Relaxed structures from a DFT study of an adlayer of CH3O on Al/Co-terminated CoAl(110)

They can include metastable forms and reference structures, such as a clean host or a free molecule. Learned potentials proposed many of the starting structures, and made any amorphous part.

A slab (Al32C6Co32H18O6), relaxed in rev-vdW-DF2 with the first 32 atoms held:
94
Lattice="9.8332 0 0 -3.2777 9.2708 0 0 0 25" pbc="T T F"
Al 0 0 6
Co 2.458 0 6
Al 4.917 0 6
Co 7.375 0 6
Co -0.819 2.318 6
Al 1.639 2.318 6
Co 4.097 2.318 6
Al 6.555 2.318 6
Al -1.639 4.635 6
Co 0.819 4.635 6
Al 3.278 4.635 6
Co 5.736 4.635 6
Co -2.458 6.953 6
Al 0 6.953 6
Co 2.458 6.953 6
Al 4.917 6.953 6
Co 0.819 1.159 8.007
Al 3.278 1.159 8.007
Co 5.736 1.159 8.007
Al 8.194 1.159 8.007
Al 0 3.477 8.007
Co 2.458 3.477 8.007
Al 4.917 3.477 8.007
Co 7.375 3.477 8.007
Co -0.819 5.794 8.007
Al 1.639 5.794 8.007
Co 4.097 5.794 8.007
Al 6.555 5.794 8.007
Al -1.639 8.112 8.007
Co 0.819 8.112 8.007
Al 3.278 8.112 8.007
Co 5.736 8.112 8.007
Al 4.909 0.01 9.968
Co 7.357 0.007 10.019
Al 9.819 0.006 10.004
Al 1.648 2.33 10.005
Al 6.563 2.312 10.013
Al -1.638 4.648 9.988
Co 0.815 4.624 10.034
Al 3.276 4.636 9.954
Co 5.731 4.634 10.022
Co 2.458 6.95 9.976
Al -0.018 6.951 9.961
Al 4.896 6.951 10.027
Co 2.448 0.009 10.063
Co -0.812 2.334 10.061
Co 4.103 2.317 10.057
Co 7.356 6.97 10.058
Co 0.772 8.128 11.813
Co 5.724 1.068 11.939
Co 0.725 1.242 11.878
Co 2.442 3.603 11.884
Co 7.297 3.606 11.904
Co 3.907 5.775 11.935
Co -0.928 5.902 11.877
Co 5.579 8.22 11.932
Al 8.127 1.236 12.135
Al 5.002 3.431 12.078
Al 1.507 5.881 12.064
Al 6.468 5.858 12.11
Al 3.204 8.069 12.091
Al 3.2 1.205 12.19
Al -1.707 8.142 12.248
Al 0.003 3.527 12.257
O 3.861 4.22 13.293
O 1.827 0.426 13.411
O 8.397 2.796 13.42
O 0.242 5.151 13.398
O 6.65 7.367 13.424
O 4.509 1.478 13.531
H 0.981 8.974 14.606
C 4.7 0.711 14.719
C 1.452 0.845 14.731
C 3.809 4.281 14.712
C 0.056 5.614 14.743
H 0.357 0.853 14.818
C 7.932 2.932 14.769
H 0.501 6.619 14.837
H 5.229 6.74 14.797
C 6.117 7.388 14.757
H 5.775 0.582 14.919
H 1.823 1.869 14.896
H 7.096 2.236 14.933
H 7.571 3.956 14.941
H 3.1 5.067 15.016
H -1.016 5.678 14.978
H 5.809 8.407 15.028
H 3.482 3.31 15.113
H 4.811 4.514 15.114
H 0.551 4.917 15.442
H 1.887 0.158 15.476
H 8.753 2.701 15.47
H 6.883 7.027 15.466
H 4.233 1.226 15.579

A slab (Al32C6Co32H18O6), relaxed in rev-vdW-DF2 with the first 32 atoms held:
94
Lattice="9.8332 0 0 -3.2777 9.2708 0 0 0 25" pbc="T T F"
Al 0 0 6
Co 2.458 0 6
Al 4.917 0 6
Co 7.375 0 6
Co -0.819 2.318 6
Al 1.639 2.318 6
Co 4.097 2.318 6
Al 6.555 2.318 6
Al -1.639 4.635 6
Co 0.819 4.635 6
Al 3.278 4.635 6
Co 5.736 4.635 6
Co -2.458 6.953 6
Al 0 6.953 6
Co 2.458 6.953 6
Al 4.917 6.953 6
Co 0.819 1.159 8.007
Al 3.278 1.159 8.007
Co 5.736 1.159 8.007
Al 8.194 1.159 8.007
Al 0 3.477 8.007
Co 2.458 3.477 8.007
Al 4.917 3.477 8.007
Co 7.375 3.477 8.007
Co -0.819 5.794 8.007
Al 1.639 5.794 8.007
Co 4.097 5.794 8.007
Al 6.555 5.794 8.007
Al -1.639 8.112 8.007
Co 0.819 8.112 8.007
Al 3.278 8.112 8.007
Co 5.736 8.112 8.007
Co 2.464 0 10.041
Co 7.367 0.006 9.982
Al 9.829 0.007 9.979
Co -0.812 2.319 10.046
Al 1.638 2.323 9.993
Co 4.086 2.325 10.048
Al 6.556 2.322 9.963
Al 3.272 4.634 9.993
Co 5.738 4.63 10.041
Al 8.189 4.643 10.009
Co 2.46 6.946 10.046
Al -0.009 6.955 10.009
Al 4.909 6.955 9.98
Co 7.363 6.961 10.013
Al 1.635 9.269 9.963
Co 0.803 4.647 10.08
Co 5.712 1.176 11.825
Co 0.707 1.234 11.868
Co 7.24 3.515 11.867
Co 2.347 3.555 11.887
Co -0.986 5.912 11.938
Co 3.988 5.876 11.869
Co 0.738 8.226 11.867
Co 5.665 8.162 11.874
Al 8.125 1.177 12.135
Al 6.472 5.848 12.144
Al -1.717 8.173 12.145
Al 3.238 8.172 12.134
Al 3.218 1.191 12.186
Al -0.088 3.515 12.221
Al 4.866 3.522 12.185
Al 1.573 5.865 12.221
O 1.748 0.4 13.421
O 3.563 2.695 13.388
O 8.288 2.685 13.419
O 0.195 5.077 13.412
O 5.124 5.173 13.421
O 1.869 7.514 13.417
C 1.106 0.486 14.701
H 6.742 2.126 14.677
C 7.66 2.739 14.708
C 4.828 5.75 14.701
H 5.021 6.835 14.657
C 1.609 8.087 14.707
H -3.13 9.212 14.657
H 1.883 9.155 14.678
C 3.46 2.767 14.82
C 0.047 5.181 14.839
H 0.904 1.539 14.95
H 3.767 5.587 14.95
H 7.389 3.777 14.953
H 0.539 7.997 14.951
H 2.589 3.377 15.105
H -0.823 5.81 15.082
H 3.35 1.753 15.229
H 4.375 3.218 15.229
H -0.092 4.179 15.267
H 0.955 5.625 15.272
H 1.757 0.035 15.473
H 8.348 2.336 15.473
H 5.47 5.286 15.473
H 2.216 7.57 15.472

A slab (Al32C7Co32H21O7), relaxed in rev-vdW-DF2 with the first 32 atoms held:
99
Lattice="9.8332 0 0 -3.2777 9.2708 0 0 0 25" pbc="T T F"
Al 0 0 6
Co 2.458 0 6
Al 4.917 0 6
Co 7.375 0 6
Co -0.819 2.318 6
Al 1.639 2.318 6
Co 4.097 2.318 6
Al 6.555 2.318 6
Al -1.639 4.635 6
Co 0.819 4.635 6
Al 3.278 4.635 6
Co 5.736 4.635 6
Co -2.458 6.953 6
Al 0 6.953 6
Co 2.458 6.953 6
Al 4.917 6.953 6
Co 0.819 1.159 8.007
Al 3.278 1.159 8.007
Co 5.736 1.159 8.007
Al 8.194 1.159 8.007
Al 0 3.477 8.007
Co 2.458 3.477 8.007
Al 4.917 3.477 8.007
Co 7.375 3.477 8.007
Co -0.819 5.794 8.007
Al 1.639 5.794 8.007
Co 4.097 5.794 8.007
Al 6.555 5.794 8.007
Al -1.639 8.112 8.007
Co 0.819 8.112 8.007
Al 3.278 8.112 8.007
Co 5.736 8.112 8.007
Al 4.915 0.012 9.995
Al 9.827 0.005 9.994
Al 1.626 2.314 9.964
Co 4.091 2.322 9.994
Al 6.543 2.315 9.995
Co 9.01 2.316 10.047
Al -1.633 4.641 9.972
Al 3.276 4.649 9.964
Co 5.742 4.642 10.035
Al -0.003 6.946 9.972
Co 2.459 6.957 10.047
Al 4.91 6.958 9.994
Co -0.824 9.263 10.035
Co 7.358 0.012 10.08
Co 0.809 4.643 10.057
Co 7.371 6.956 10.051
Co 2.427 3.498 11.818
Co 7.265 3.585 11.831
Co 0.68 8.179 11.831
Co 0.702 1.275 11.878
Co 5.56 1.283 11.934
Co -0.942 5.881 11.862
Co 3.949 5.866 11.878
Co 5.605 8.204 11.873
Al 3.185 1.216 12.108
Al 4.832 3.545 12.108
Al 8.117 1.24 12.217
Al -0.072 3.519 12.193
Al 1.575 5.848 12.193
Al 6.459 5.852 12.199
Al -1.726 8.183 12.199
Al 3.175 8.158 12.217
O 6.778 0.422 13.424
O 1.863 0.549 13.426
O 8.292 2.858 13.438
O 0.366 4.956 13.432
O 5.019 5.013 13.427
O 6.735 7.406 13.394
O 1.709 7.453 13.438
C 7.667 3.358 14.628
H 7.693 4.459 14.618
H 0 7.484 14.618
C 1.029 7.876 14.628
C 1.712 1.123 14.73
H 6.616 3.038 14.652
C 4.427 4.963 14.73
H 0.98 8.974 14.652
H 2.271 2.075 14.769
H 3.715 4.12 14.767
C 6.414 7.632 14.769
C 6.815 0.396 14.86
H 0.65 1.338 14.933
C 0.533 4.837 14.856
H 3.871 5.893 14.933
H 5.409 7.252 14.982
H 6.434 8.707 14.981
H 0.485 3.777 15.144
H 1.516 5.237 15.144
H 7.769 0.814 15.212
H 3.463 8.628 15.212
H 5.984 0.983 15.278
H -0.253 5.393 15.387
H 7.152 7.113 15.408
H 2.105 0.43 15.495
H 8.195 2.979 15.523
H 5.21 4.822 15.495
H 1.563 7.505 15.523

A slab (Al32C7Co32H21O7), relaxed in rev-vdW-DF2 with the first 32 atoms held:
99
Lattice="9.8332 0 0 -3.2777 9.2708 0 0 0 25" pbc="T T F"
Al 0 0 6
Co 2.458 0 6
Al 4.917 0 6
Co 7.375 0 6
Co -0.819 2.318 6
Al 1.639 2.318 6
Co 4.097 2.318 6
Al 6.555 2.318 6
Al -1.639 4.635 6
Co 0.819 4.635 6
Al 3.278 4.635 6
Co 5.736 4.635 6
Co -2.458 6.953 6
Al 0 6.953 6
Co 2.458 6.953 6
Al 4.917 6.953 6
Co 0.819 1.159 8.007
Al 3.278 1.159 8.007
Co 5.736 1.159 8.007
Al 8.194 1.159 8.007
Al 0 3.477 8.007
Co 2.458 3.477 8.007
Al 4.917 3.477 8.007
Co 7.375 3.477 8.007
Co -0.819 5.794 8.007
Al 1.639 5.794 8.007
Co 4.097 5.794 8.007
Al 6.555 5.794 8.007
Al -1.639 8.112 8.007
Co 0.819 8.112 8.007
Al 3.278 8.112 8.007
Co 5.736 8.112 8.007
Co 7.37 0.004 9.994
Co -0.813 2.324 10.035
Al 1.645 2.323 9.972
Al 6.554 2.331 9.964
Al 3.275 4.628 9.972
Co 5.737 4.639 10.047
Al 8.188 4.64 9.995
Co 2.454 6.945 10.035
Al -0.006 6.958 9.995
Al 4.915 6.965 9.995
Co -0.823 9.269 10.047
Al 1.626 9.267 9.964
Al 6.544 9.268 9.995
Co 4.088 2.324 10.057
Co 0.816 4.638 10.052
Co 7.358 6.965 10.081
Co 5.706 1.18 11.818
Co 0.711 1.267 11.831
Co 3.959 5.861 11.831
Co 7.227 3.548 11.878
Co 2.338 3.562 11.862
Co -0.949 5.886 11.874
Co 0.703 8.227 11.878
Co 5.562 8.235 11.934
Al 8.111 1.226 12.109
Al 3.187 8.168 12.108
Al 3.207 1.2 12.193
Al -0.095 3.534 12.198
Al 4.854 3.529 12.193
Al 6.454 5.84 12.217
Al 1.554 5.864 12.198
Al -1.715 8.193 12.217
O 1.738 0.539 13.438
O 3.645 2.638 13.432
O 8.299 2.694 13.427
O 0.183 5.086 13.393
O 4.988 5.135 13.438
O 6.781 7.373 13.425
O 1.866 7.502 13.427
C 1.113 1.036 14.629
H 1.138 2.137 14.621
H 3.282 5.167 14.621
C 4.311 5.558 14.63
H 0.062 0.715 14.653
C 7.708 2.644 14.73
H 4.263 6.656 14.653
C 1.716 8.076 14.73
H 6.997 1.799 14.769
C -0.128 5.307 14.772
H 2.276 9.028 14.768
C 3.814 2.518 14.856
H 7.151 3.573 14.934
C 6.824 7.343 14.86
H 0.655 8.292 14.934
H -1.132 4.926 14.992
H -0.105 6.38 14.99
H 3.765 1.458 15.143
H 4.797 2.917 15.143
H 6.751 6.302 15.208
H -2.053 7.759 15.209
H 5.995 7.928 15.284
H 3.028 3.074 15.389
H 0.615 4.784 15.403
H 1.642 0.656 15.524
H 8.492 2.503 15.495
H 4.845 5.186 15.524
H 2.11 7.384 15.495

A slab (Al32C7Co32H21O7), relaxed in rev-vdW-DF2 with the first 32 atoms held:
99
Lattice="9.8332 0 0 -3.2777 9.2708 0 0 0 25" pbc="T T F"
Al 0 0 6
Co 2.458 0 6
Al 4.917 0 6
Co 7.375 0 6
Co -0.819 2.318 6
Al 1.639 2.318 6
Co 4.097 2.318 6
Al 6.555 2.318 6
Al -1.639 4.635 6
Co 0.819 4.635 6
Al 3.278 4.635 6
Co 5.736 4.635 6
Co -2.458 6.953 6
Al 0 6.953 6
Co 2.458 6.953 6
Al 4.917 6.953 6
Co 0.819 1.159 8.007
Al 3.278 1.159 8.007
Co 5.736 1.159 8.007
Al 8.194 1.159 8.007
Al 0 3.477 8.007
Co 2.458 3.477 8.007
Al 4.917 3.477 8.007
Co 7.375 3.477 8.007
Co -0.819 5.794 8.007
Al 1.639 5.794 8.007
Co 4.097 5.794 8.007
Al 6.555 5.794 8.007
Al -1.639 8.112 8.007
Co 0.819 8.112 8.007
Al 3.278 8.112 8.007
Co 5.736 8.112 8.007
Co 2.445 0.009 10.042
Al 4.909 0.008 9.972
Co 7.378 0.008 10.035
Al 1.643 2.323 9.974
Al 6.546 2.32 9.997
Co 9.01 2.321 10.05
Co 0.813 4.629 10.035
Al 3.27 4.633 9.99
Al 8.189 4.644 9.998
Al -0.009 6.957 9.971
Co 2.454 6.956 9.979
Al 4.916 6.962 9.989
Al 6.552 9.264 9.975
Co 4.098 2.315 10.066
Co 5.719 4.647 10.062
Co -2.456 6.954 10.066
Co 0.688 1.252 11.826
Co 0.749 8.162 11.849
Co 5.598 1.212 11.89
Co 2.319 3.548 11.866
Co 7.228 3.581 11.87
Co -0.915 5.909 11.889
Co 3.932 5.911 11.876
Co 5.621 8.217 11.866
Al 1.554 5.863 12.077
Al 3.184 8.169 12.078
Al 3.191 1.188 12.209
Al 8.096 1.22 12.206
Al 4.832 3.548 12.215
Al -0.09 3.551 12.206
Al 6.459 5.85 12.213
Al -1.697 8.183 12.212
O 6.71 0.352 13.409
O 1.726 0.516 13.428
O 3.537 2.702 13.428
O 8.346 2.795 13.406
O 0.268 5.157 13.412
O 4.971 5.169 13.449
O 6.816 7.352 13.426
H 0.028 0.629 14.618
C 1.07 0.982 14.616
H 1.059 2.081 14.617
C 7.892 3.127 14.72
H 3.294 5.241 14.674
C 4.331 5.604 14.659
H 4.307 6.703 14.686
C 6.298 0.172 14.769
H 6.857 2.785 14.846
H 7.906 4.217 14.845
C 0.299 5.625 14.766
H 0.782 6.618 14.792
H 2.223 8.68 14.806
C 3.624 2.624 14.859
C 6.889 7.301 14.859
H 5.904 1.106 15.19
H 3.575 1.571 15.173
H 4.583 3.046 15.193
H -0.714 5.723 15.175
H 6.809 6.256 15.194
H -1.977 7.704 15.193
H 2.805 3.183 15.334
H 6.075 7.884 15.315
H 0.874 4.914 15.386
H 3.884 9.11 15.372
H 1.596 0.609 15.514
H 8.543 2.651 15.477
H 4.877 5.219 15.54

A slab (Al32C7Co32H21O7), relaxed in rev-vdW-DF2 with the first 32 atoms held:
99
Lattice="9.8332 0 0 -3.2777 9.2708 0 0 0 25" pbc="T T F"
Al 0 0 6
Co 2.458 0 6
Al 4.917 0 6
Co 7.375 0 6
Co -0.819 2.318 6
Al 1.639 2.318 6
Co 4.097 2.318 6
Al 6.555 2.318 6
Al -1.639 4.635 6
Co 0.819 4.635 6
Al 3.278 4.635 6
Co 5.736 4.635 6
Co -2.458 6.953 6
Al 0 6.953 6
Co 2.458 6.953 6
Al 4.917 6.953 6
Co 0.819 1.159 8.007
Al 3.278 1.159 8.007
Co 5.736 1.159 8.007
Al 8.194 1.159 8.007
Al 0 3.477 8.007
Co 2.458 3.477 8.007
Al 4.917 3.477 8.007
Co 7.375 3.477 8.007
Co -0.819 5.794 8.007
Al 1.639 5.794 8.007
Co 4.097 5.794 8.007
Al 6.555 5.794 8.007
Al -1.639 8.112 8.007
Co 0.819 8.112 8.007
Al 3.278 8.112 8.007
Co 5.736 8.112 8.007
Al 8.191 4.64 9.945
Al 0.001 0.002 9.975
Al 4.916 0.002 10.008
Al 1.633 2.311 9.992
Co 4.096 2.323 10.016
Al 6.555 2.334 10.022
Co 9.007 2.312 10
Al 3.28 4.632 9.968
Co 0.82 4.651 10.036
Al -0.012 6.95 9.993
Al 4.909 6.959 9.968
Co 7.36 0.008 10.053
Co 5.759 4.659 10.068
Co 2.463 6.947 10.051
Co 7.349 6.947 10.065
Co -0.824 9.258 10.058
Co 3.979 5.858 11.827
Co 5.621 8.2 11.828
Co 0.702 1.198 11.909
Co 5.613 1.253 11.949
Co 2.523 3.445 11.877
Co 7.516 3.53 11.912
Co -0.867 5.734 11.865
Co 0.733 8.141 11.885
Al 3.226 1.173 12.113
Al 8.129 1.215 12.133
Al 0.081 3.448 12.062
Al 4.931 3.511 12.094
Al 1.574 5.805 12.196
Al -1.677 8.104 12.189
Al 3.218 8.149 12.233
Al 6.414 5.888 12.283
O 7.7 4.984 13.306
O 1.92 0.387 13.408
O 6.762 0.486 13.447
O 1.312 4.258 13.437
O 5.032 5.007 13.389
O 6.668 7.478 13.418
O 1.833 7.317 13.451
C 6.069 7.935 14.634
H 6.061 9.034 14.644
C 7.916 4.827 14.697
H 5.026 7.59 14.677
C 1.965 0.58 14.828
C 6.589 0.954 14.79
C 1.458 3.913 14.822
C 4.594 5.009 14.752
H 3.631 5.532 14.834
C 1.317 7.524 14.77
H 7.143 1.9 14.912
H -1.006 4.24 14.863
H 0.362 6.981 14.874
H 1.138 8.593 14.938
H 5.525 1.146 14.996
H 2.448 3.478 15.002
H 2.834 1.21 15.083
H 0.698 3.164 15.093
H 4.476 3.967 15.094
H 1.051 1.075 15.181
H 7.072 4.29 15.157
H -1.802 5.817 15.175
H -1.21 8.878 15.333
H 5.331 5.508 15.395
H 6.976 0.203 15.502
H 1.324 4.806 15.452
H 2.043 7.154 15.518
H 6.63 7.552 15.507

A slab (Al32C8Co32H24O8), relaxed in rev-vdW-DF2 with the first 32 atoms held:
104
Lattice="9.8332 0 0 -3.2777 9.2708 0 0 0 25" pbc="T T F"
Al 0 0 6
Co 2.458 0 6
Al 4.917 0 6
Co 7.375 0 6
Co -0.819 2.318 6
Al 1.639 2.318 6
Co 4.097 2.318 6
Al 6.555 2.318 6
Al -1.639 4.635 6
Co 0.819 4.635 6
Al 3.278 4.635 6
Co 5.736 4.635 6
Co -2.458 6.953 6
Al 0 6.953 6
Co 2.458 6.953 6
Al 4.917 6.953 6
Co 0.819 1.159 8.007
Al 3.278 1.159 8.007
Co 5.736 1.159 8.007
Al 8.194 1.159 8.007
Al 0 3.477 8.007
Co 2.458 3.477 8.007
Al 4.917 3.477 8.007
Co 7.375 3.477 8.007
Co -0.819 5.794 8.007
Al 1.639 5.794 8.007
Co 4.097 5.794 8.007
Al 6.555 5.794 8.007
Al -1.639 8.112 8.007
Co 0.819 8.112 8.007
Al 3.278 8.112 8.007
Co 5.736 8.112 8.007
Co 2.455 0.002 10.04
Al 4.918 0.006 9.977
Al 1.64 2.324 9.977
Al 6.55 2.315 9.977
Co 9.01 2.32 10.04
Al -1.638 4.641 9.977
Al 3.273 4.632 9.977
Co 5.733 4.638 10.04
Al -0.005 6.95 9.977
Co 2.455 6.956 10.04
Al 4.918 6.959 9.977
Al 6.55 9.268 9.977
Co 7.373 0.002 10.056
Co 4.095 2.319 10.056
Co 0.817 4.637 10.056
Co 7.373 6.955 10.056
Co 0.667 1.267 11.833
Co 7.222 3.585 11.834
Co 3.944 5.902 11.833
Co 0.666 8.22 11.834
Co 5.599 1.256 11.865
Co 2.321 3.574 11.865
Co -0.957 5.892 11.865
Co 5.598 8.21 11.865
Al 3.164 1.225 12.19
Al 8.094 1.244 12.19
Al -0.114 3.543 12.189
Al 4.816 3.561 12.19
Al 1.539 5.88 12.189
Al 6.442 5.861 12.19
Al -1.739 8.197 12.19
Al 3.164 8.178 12.19
O 6.818 0.394 13.437
O 1.73 0.516 13.429
O 3.541 2.712 13.438
O 8.285 2.833 13.429
O 0.262 5.03 13.437
O 5.007 5.151 13.429
O 6.818 7.348 13.438
O 1.73 7.468 13.429
H 0.058 0.61 14.65
C 1.099 0.962 14.632
C 7.655 3.279 14.633
H 3.337 5.242 14.65
C 4.376 5.597 14.632
C 1.099 7.914 14.633
H 1.088 2.061 14.651
H 6.615 2.926 14.651
H 7.644 4.378 14.652
H 4.363 6.695 14.65
H 0.059 7.559 14.651
H 1.085 9.013 14.651
C 6.918 0.323 14.866
C 3.643 2.639 14.867
C 0.364 4.958 14.866
C 6.919 7.276 14.867
H 7.886 0.731 15.191
H 3.582 1.59 15.191
H 4.612 3.046 15.192
H 0.303 3.909 15.191
H 1.333 5.366 15.191
H 6.857 6.227 15.192
H -1.946 7.684 15.191
H 3.578 8.545 15.191
H 6.112 0.893 15.351
H 2.838 3.208 15.355
H -0.442 5.527 15.352
H 6.113 7.846 15.352
H 1.639 0.578 15.518
H 8.196 2.895 15.518
H 4.917 5.214 15.518
H 1.641 7.532 15.518

A slab (Al32C8Co32H24O8), relaxed in rev-vdW-DF2 with the first 32 atoms held:
104
Lattice="9.8332 0 0 -3.2777 9.2708 0 0 0 25" pbc="T T F"
Al 0 0 6
Co 2.458 0 6
Al 4.917 0 6
Co 7.375 0 6
Co -0.819 2.318 6
Al 1.639 2.318 6
Co 4.097 2.318 6
Al 6.555 2.318 6
Al -1.639 4.635 6
Co 0.819 4.635 6
Al 3.278 4.635 6
Co 5.736 4.635 6
Co -2.458 6.953 6
Al 0 6.953 6
Co 2.458 6.953 6
Al 4.917 6.953 6
Co 0.819 1.159 8.007
Al 3.278 1.159 8.007
Co 5.736 1.159 8.007
Al 8.194 1.159 8.007
Al 0 3.477 8.007
Co 2.458 3.477 8.007
Al 4.917 3.477 8.007
Co 7.375 3.477 8.007
Co -0.819 5.794 8.007
Al 1.639 5.794 8.007
Co 4.097 5.794 8.007
Al 6.555 5.794 8.007
Al -1.639 8.112 8.007
Co 0.819 8.112 8.007
Al 3.278 8.112 8.007
Co 5.736 8.112 8.007
Co 2.455 0.002 10.04
Al 4.918 0.006 9.977
Al 1.64 2.324 9.977
Al 6.551 2.314 9.977
Co 9.011 2.32 10.04
Al -1.637 4.641 9.977
Al 3.273 4.632 9.977
Co 5.733 4.638 10.04
Al -0.005 6.95 9.977
Co 2.455 6.956 10.04
Al 4.918 6.959 9.977
Al 6.551 9.268 9.977
Co 7.373 0.002 10.057
Co 4.095 2.319 10.057
Co 0.817 4.637 10.057
Co 7.373 6.955 10.057
Co 0.666 1.267 11.833
Co 7.222 3.584 11.832
Co 3.944 5.903 11.832
Co 0.666 8.22 11.832
Co 5.598 1.257 11.865
Co 2.32 3.574 11.865
Co -0.957 5.892 11.865
Co 5.598 8.21 11.865
Al 3.164 1.225 12.191
Al 8.094 1.245 12.191
Al -0.114 3.543 12.191
Al 4.816 3.562 12.191
Al 1.538 5.88 12.191
Al 6.442 5.861 12.19
Al -1.739 8.197 12.191
Al 3.164 8.178 12.191
O 6.816 0.396 13.437
O 1.728 0.516 13.429
O 3.538 2.714 13.437
O 8.283 2.835 13.429
O 0.259 5.031 13.438
O 5.006 5.152 13.429
O 6.815 7.349 13.437
O 1.728 7.47 13.429
H 0.054 0.61 14.647
C 1.094 0.963 14.631
H 1.082 2.062 14.649
H 6.609 2.931 14.646
C 7.649 3.284 14.63
H 7.637 4.383 14.645
H 3.331 5.249 14.645
C 4.371 5.601 14.63
H 4.361 6.7 14.646
H 0.055 7.564 14.649
C 1.095 7.918 14.631
H 1.083 9.016 14.647
C 6.914 0.328 14.866
C 3.635 2.645 14.866
C 0.357 4.962 14.867
C 6.912 7.28 14.866
H 7.881 0.738 15.193
H 3.571 1.597 15.194
H 4.602 3.053 15.194
H 0.296 3.913 15.194
H 1.324 5.371 15.195
H 6.846 6.232 15.194
H -1.952 7.684 15.193
H 3.575 8.551 15.194
H 6.106 0.898 15.348
H 2.828 3.217 15.348
H -0.451 5.531 15.35
H 6.107 7.854 15.348
H 1.633 0.58 15.518
H 8.188 2.903 15.518
H 4.909 5.219 15.519
H 1.636 7.536 15.518

A slab (Al32C8Co32H24O8), relaxed in rev-vdW-DF2 with the first 32 atoms held:
104
Lattice="9.8332 0 0 -3.2777 9.2708 0 0 0 25" pbc="T T F"
Al 0 0 6
Co 2.458 0 6
Al 4.917 0 6
Co 7.375 0 6
Co -0.819 2.318 6
Al 1.639 2.318 6
Co 4.097 2.318 6
Al 6.555 2.318 6
Al -1.639 4.635 6
Co 0.819 4.635 6
Al 3.278 4.635 6
Co 5.736 4.635 6
Co -2.458 6.953 6
Al 0 6.953 6
Co 2.458 6.953 6
Al 4.917 6.953 6
Co 0.819 1.159 8.007
Al 3.278 1.159 8.007
Co 5.736 1.159 8.007
Al 8.194 1.159 8.007
Al 0 3.477 8.007
Co 2.458 3.477 8.007
Al 4.917 3.477 8.007
Co 7.375 3.477 8.007
Co -0.819 5.794 8.007
Al 1.639 5.794 8.007
Co 4.097 5.794 8.007
Al 6.555 5.794 8.007
Al -1.639 8.112 8.007
Co 0.819 8.112 8.007
Al 3.278 8.112 8.007
Co 5.736 8.112 8.007
Co 2.453 0.004 10.044
Co 7.37 0.004 10.044
Al 1.643 2.328 9.975
Al 6.56 2.328 9.975
Co 0.814 4.639 10.044
Al 3.27 4.628 9.975
Co 5.731 4.639 10.044
Al 8.186 4.628 9.975
Al 0.004 6.963 9.975
Al 4.921 6.963 9.975
Al 1.631 9.263 9.975
Al 6.548 9.264 9.975
Co -0.82 2.319 10.057
Co 4.096 2.318 10.057
Co -2.459 6.954 10.057
Co 2.457 6.954 10.057
Co 0.682 1.257 11.818
Co 5.598 1.256 11.819
Co -0.958 5.892 11.818
Co 3.959 5.892 11.818
Co 2.3 3.589 11.87
Co 7.216 3.588 11.87
Co 0.661 8.224 11.87
Co 5.578 8.224 11.869
Al 3.164 1.23 12.202
Al 8.081 1.23 12.202
Al -0.106 3.561 12.203
Al 4.811 3.56 12.202
Al 1.523 5.865 12.203
Al 6.441 5.866 12.203
Al -1.744 8.196 12.202
Al 3.172 8.195 12.202
O 1.73 0.517 13.43
O 6.647 0.514 13.429
O 3.489 2.748 13.442
O 8.404 2.749 13.441
O 0.087 5.152 13.431
O 5.006 5.152 13.43
O 1.848 7.384 13.441
O 6.764 7.386 13.441
H 4.922 0.644 14.559
H 0.004 0.654 14.559
C 1.041 1.009 14.582
C 5.958 1.001 14.583
H 1.034 2.104 14.556
H 5.949 2.096 14.56
H -1.644 5.284 14.554
H 3.277 5.281 14.556
C -0.608 5.642 14.581
C 4.313 5.639 14.582
H -0.618 6.737 14.556
H 4.302 6.735 14.557
C 3.407 2.808 14.873
C 8.319 2.811 14.872
C 1.757 7.443 14.871
C 6.672 7.451 14.87
H 2.546 3.417 15.19
H 7.457 3.42 15.185
H 0.895 8.053 15.183
H 5.809 8.062 15.178
H 3.3 1.796 15.284
H 8.21 1.799 15.285
H 4.326 3.248 15.282
H -0.597 3.252 15.283
H 1.647 6.431 15.282
H 6.562 6.441 15.285
H -2.245 7.892 15.285
H 2.674 7.882 15.287
H 1.535 0.66 15.509
H 6.452 0.65 15.509
H -0.117 5.294 15.51
H 4.806 5.292 15.51
